Relaxed point defects in HgCdTeSe (R3m)

Each is one defect in a periodic cell, named by the atoms that it adds and removes. Nearby atoms may have rearranged, and its site needn't be the most stable one. Unless it was free, the lattice is the bulk crystal's, which may come from another functional.

One interstitial Zn atom (Cd12Hg12Se12Te12Zn), relaxed in r2SCAN+rVV10:
49
Lattice="-8.9473 2.5829 -7.2853 -2.2368 -9.04 -7.2853 -11.1841 1.2914 7.2853" pbc="T T T"
Se -11.189 -6.458 -11.887
Cd -11.213 -3.907 -11.119
Te -6.69 -3.862 -8.37
Te -4.433 -7.794 -8.326
Te -15.663 -3.922 -8.298
Te -11.116 -3.873 -8.291
Te -8.959 0.055 -8.324
Hg -13.387 -5.106 -7.264
Hg -11.209 -1.279 -7.327
Hg -4.492 -5.295 -7.228
Hg -17.897 -5.218 -7.231
Hg -22.286 -5.12 -7.246
Hg -8.892 -5.129 -7.176
Hg -6.826 -1.246 -7.217
Se -15.721 -1.331 -4.702
Se -11.271 -1.276 -4.655
Se -17.905 -5.205 -4.574
Se -13.381 -5.139 -4.604
Se -20.174 -1.278 -4.57
Se -13.452 2.506 -4.647
Se -4.534 -5.331 -4.532
Se -8.936 -5.155 -4.534
Se -6.891 -1.257 -4.524
Cd -4.509 -2.599 -4.004
Cd -11.174 -6.456 -3.863
Cd -15.607 -6.419 -3.884
Cd -17.95 -2.612 -3.932
Cd -13.493 -2.564 -3.927
Cd -15.673 1.213 -3.921
Cd -11.198 1.285 -3.922
Cd -6.758 -6.583 -3.838
Cd -9.09 -2.555 -3.832
Cd -6.753 1.288 -3.834
Te -4.465 -2.574 -1.157
Te -13.427 -2.551 -1.086
Te -15.63 1.265 -1.081
Te -11.047 1.361 -1.082
Te -11.128 -6.424 -1.023
Te -8.987 -2.567 -1.008
Te -6.668 1.357 -1.005
Hg -6.701 -3.876 -0.12
Hg -8.861 -0.005 0.021
Hg -4.478 -0.03 -0.032
Hg -13.217 0.111 -0.012
Hg -11.229 -3.85 0.06
Zn -15.599 -1.263 0.649
Se -8.899 0.016 2.681
Se -13.292 0.076 2.688
Cd -11.126 -1.26 3.403

One interstitial Zn atom (Cd24Hg24Se24Te24Zn, charge +2), relaxed in r2SCAN+rVV10:
97
Lattice="13.421 7.7486 0 13.421 -7.7486 0 -4.4737 5.1657 -14.5706" pbc="T T T"
Hg 9.066 -2.532 -14.516
Hg 15.377 1.097 -14.454
Hg 11.267 1.294 -14.547
Hg 6.662 1.468 -14.472
Hg 8.886 5.031 -14.497
Hg 4.52 5.056 -14.525
Hg 0.044 5.207 -14.536
Hg 13.349 5.236 -14.497
Hg 17.735 5.2 -14.499
Hg 6.677 8.854 -14.498
Hg 11.339 8.858 -14.451
Hg 15.52 9.032 -14.543
Se 8.934 -2.611 -11.884
Se 6.701 1.217 -11.862
Se 2.196 1.27 -11.893
Se 11.201 1.264 -11.895
Se 15.669 1.282 -11.859
Se 4.474 5.116 -11.884
Se 8.94 5.122 -11.854
Se 17.878 5.142 -11.872
Se 0.002 5.163 -11.888
Se 13.373 5.174 -11.853
Se 6.695 9.012 -11.872
Se 11.139 9.013 -11.838
Cd 2.22 3.847 -11.152
Cd 6.709 3.811 -11.164
Cd -2.234 3.871 -11.183
Cd 15.615 3.888 -11.18
Cd 4.42 -0.024 -11.149
Cd 8.982 -0.029 -11.149
Cd 13.431 -0.009 -11.114
Cd 11.173 3.821 -11.094
Cd 20.121 3.851 -11.148
Cd 4.479 7.695 -11.144
Cd 8.903 7.703 -11.088
Cd 13.394 7.755 -11.077
Te 11.18 -3.862 -8.352
Te 15.674 3.853 -8.351
Te 4.459 -0.005 -8.325
Te 8.923 -0.048 -8.328
Te 13.412 -0.022 -8.301
Te 17.857 -0.019 -8.323
Te 11.179 3.743 -8.273
Te 6.691 3.839 -8.341
Te 2.237 3.852 -8.329
Te 20.114 3.851 -8.326
Te 8.851 7.794 -8.271
Te 13.464 7.78 -8.26
Hg 11.153 6.418 -7.77
Hg 6.672 -1.32 -7.282
Hg 11.171 -1.287 -7.272
Hg 15.636 -1.33 -7.271
Hg 8.872 2.517 -7.278
Hg 4.461 2.568 -7.272
Hg 13.499 2.555 -7.267
Hg 17.896 2.553 -7.276
Hg -0.026 2.651 -7.262
Hg 22.386 2.658 -7.261
Hg 6.64 6.394 -7.297
Hg 15.688 6.399 -7.278
Se 13.423 -5.165 -4.608
Se 6.694 -1.316 -4.614
Se 11.174 -1.321 -4.612
Se 15.645 -1.318 -4.604
Se 20.087 -1.31 -4.631
Se 8.925 2.524 -4.619
Se 13.426 2.531 -4.61
Se 4.455 2.561 -4.611
Se 17.883 2.561 -4.613
Se 22.342 2.578 -4.609
Se 15.673 6.441 -4.618
Se 11.169 6.422 -4.473
Cd 8.937 -2.586 -3.89
Cd 13.41 -2.586 -3.873
Cd 17.872 -2.615 -3.885
Cd 2.219 1.271 -3.893
Cd 6.675 1.267 -3.891
Cd 11.178 1.262 -3.91
Cd 15.672 1.26 -3.876
Cd 20.119 1.266 -3.9
Cd 24.598 1.361 -3.892
Cd 8.835 5.086 -3.914
Cd 13.506 5.091 -3.902
Cd 17.894 5.134 -3.88
Zn 11.137 6.385 -1.962
Te 8.862 -2.668 -1.055
Te 6.781 1.227 -1.057
Te 11.183 1.194 -1.072
Te 2.287 1.305 -1.067
Te 20.054 1.296 -1.068
Te 13.433 -2.685 -1.038
Te 17.91 -2.514 -1.046
Te 15.555 1.221 -1.045
Te 24.582 1.227 -1.027
Te 8.924 5.131 -1.033
Te 13.385 5.139 -1.024
Te 17.811 5.197 -1.043

One interstitial Zn atom (Cd12Hg12Se12Te12Zn, charge +2), relaxed in HSE06:
49
Lattice="-8.9473 2.5829 -7.2853 -2.2368 -9.04 -7.2853 -11.1841 1.2914 7.2853" pbc="T T T"
Se -11.172 -6.478 -11.885
Cd -11.153 -3.895 -11.198
Te -15.588 -3.896 -8.363
Te -11.179 -3.925 -8.367
Te -6.799 -3.946 -8.371
Te -4.464 -7.824 -8.329
Te -8.967 -0.01 -8.333
Hg -13.405 -5.19 -7.262
Hg -17.834 -5.092 -7.269
Hg -4.557 -5.074 -7.292
Hg -6.607 -1.455 -7.267
Hg -9.03 -5.231 -7.218
Hg -22.243 -5.137 -7.222
Hg -15.862 -1.448 -7.167
Hg -11.209 -1.439 -7.22
Se -4.466 -5.238 -4.655
Se -17.879 -5.156 -4.623
Se -13.391 -5.181 -4.622
Se -8.941 -5.188 -4.595
Se -20.1 -1.318 -4.626
Se -15.611 -1.286 -4.571
Se -11.182 -1.295 -4.596
Se -6.745 -1.286 -4.64
Se -13.407 2.545 -4.609
Cd -4.589 -2.678 -3.959
Cd -11.18 -6.48 -3.876
Cd -6.715 -6.497 -3.917
Cd -15.644 -6.392 -3.924
Cd -17.857 -2.582 -3.906
Cd -13.392 -2.623 -3.865
Cd -8.961 -2.611 -3.905
Cd -15.668 1.309 -3.871
Cd -11.168 1.283 -3.855
Cd -6.687 1.295 -3.9
Zn -2.289 -1.375 -2.009
Te -11.136 -6.452 -1.055
Te -8.898 -2.556 -1.072
Te -4.486 -2.636 -1.071
Te -6.72 1.288 -1.075
Te -13.389 -2.739 -1.032
Te -11.172 1.277 -1.024
Te -15.742 1.362 -1.035
Hg -13.497 -0.076 -0.495
Hg -11.067 -3.891 0.013
Hg -8.937 -0.008 0.002
Hg -4.591 -0.023 0.043
Se -8.931 0.002 2.651
Se -13.441 -0.033 2.77
Cd -11.107 -1.344 3.349

One interstitial Zn atom (Cd12Hg12Se12Te12Zn, charge +1, atomic moments summing to 0.6 μB), relaxed in HSE06:
49
Lattice="-8.9473 2.5829 -7.2853 -2.2368 -9.04 -7.2853 -11.1841 1.2914 7.2853" pbc="T T T"
Se -11.178 -6.482 -11.878
Cd -11.154 -3.899 -11.203
Te -15.585 -3.895 -8.368
Te -11.179 -3.924 -8.371
Te -6.797 -3.945 -8.378
Te -4.466 -7.829 -8.335
Te -8.971 -0.01 -8.341
Hg -13.401 -5.187 -7.257
Hg -17.833 -5.087 -7.264
Hg -4.556 -5.074 -7.286
Hg -6.606 -1.455 -7.261
Hg -9.027 -5.228 -7.216
Hg -22.242 -5.137 -7.216
Hg -15.858 -1.445 -7.168
Hg -11.204 -1.438 -7.216
Se -4.468 -5.241 -4.653
Se -17.884 -5.157 -4.62
Se -13.392 -5.181 -4.617
Se -8.942 -5.188 -4.592
Se -20.103 -1.321 -4.622
Se -15.609 -1.284 -4.569
Se -11.184 -1.295 -4.589
Se -6.748 -1.286 -4.637
Se -13.409 2.544 -4.602
Cd -4.589 -2.678 -3.968
Cd -11.18 -6.479 -3.883
Cd -6.716 -6.497 -3.923
Cd -15.646 -6.392 -3.931
Cd -17.857 -2.582 -3.916
Cd -13.392 -2.623 -3.868
Cd -8.962 -2.612 -3.91
Cd -15.668 1.31 -3.875
Cd -11.171 1.281 -3.856
Cd -6.691 1.296 -3.904
Zn -2.288 -1.375 -2.013
Te -11.136 -6.452 -1.064
Te -8.895 -2.552 -1.077
Te -4.483 -2.633 -1.075
Te -6.72 1.288 -1.078
Te -13.389 -2.739 -1.031
Te -11.176 1.275 -1.019
Te -15.742 1.362 -1.035
Hg -13.499 -0.077 -0.477
Hg -11.062 -3.892 0.019
Hg -8.934 -0.006 0.008
Hg -4.588 -0.02 0.049
Se -8.932 0.002 2.656
Se -13.441 -0.032 2.768
Cd -11.108 -1.345 3.341

One interstitial Zn atom (Cd12Hg12Se12Te12Zn), relaxed in HSE06:
49
Lattice="-8.9473 2.5829 -7.2853 -2.2368 -9.04 -7.2853 -11.1841 1.2914 7.2853" pbc="T T T"
Se -11.185 -6.457 -11.893
Cd -11.211 -3.907 -11.11
Te -6.682 -3.858 -8.351
Te -4.437 -7.809 -8.331
Te -15.664 -3.926 -8.297
Te -11.116 -3.869 -8.288
Te -8.975 0.059 -8.33
Hg -22.291 -5.123 -7.252
Hg -13.384 -5.106 -7.27
Hg -11.218 -1.277 -7.332
Hg -4.499 -5.317 -7.229
Hg -17.899 -5.224 -7.238
Hg -8.893 -5.128 -7.181
Hg -6.848 -1.24 -7.221
Se -15.714 -1.327 -4.704
Se -11.268 -1.276 -4.661
Se -13.449 2.509 -4.653
Se -17.904 -5.201 -4.583
Se -13.38 -5.135 -4.611
Se -20.169 -1.279 -4.579
Se -4.528 -5.335 -4.544
Se -8.935 -5.156 -4.541
Se -6.889 -1.25 -4.538
Cd -4.511 -2.6 -3.992
Cd -11.174 -6.456 -3.855
Cd -15.605 -6.419 -3.882
Cd -17.943 -2.609 -3.918
Cd -13.49 -2.56 -3.911
Cd -15.668 1.214 -3.905
Cd -11.195 1.285 -3.921
Cd -6.753 -6.582 -3.833
Cd -9.085 -2.553 -3.83
Cd -6.752 1.289 -3.825
Te -4.469 -2.579 -1.149
Te -13.441 -2.544 -1.068
Te -15.628 1.252 -1.063
Te -11.043 1.366 -1.087
Te -11.13 -6.424 -1.017
Te -8.992 -2.569 -1.01
Te -6.669 1.356 -1.002
Hg -6.71 -3.881 -0.125
Hg -8.862 -0.004 0.016
Hg -4.48 -0.036 -0.038
Hg -13.2 0.121 -0.015
Hg -11.236 -3.849 0.052
Zn -15.597 -1.261 0.649
Se -8.894 0.015 2.676
Se -13.286 0.079 2.673
Cd -11.125 -1.26 3.404
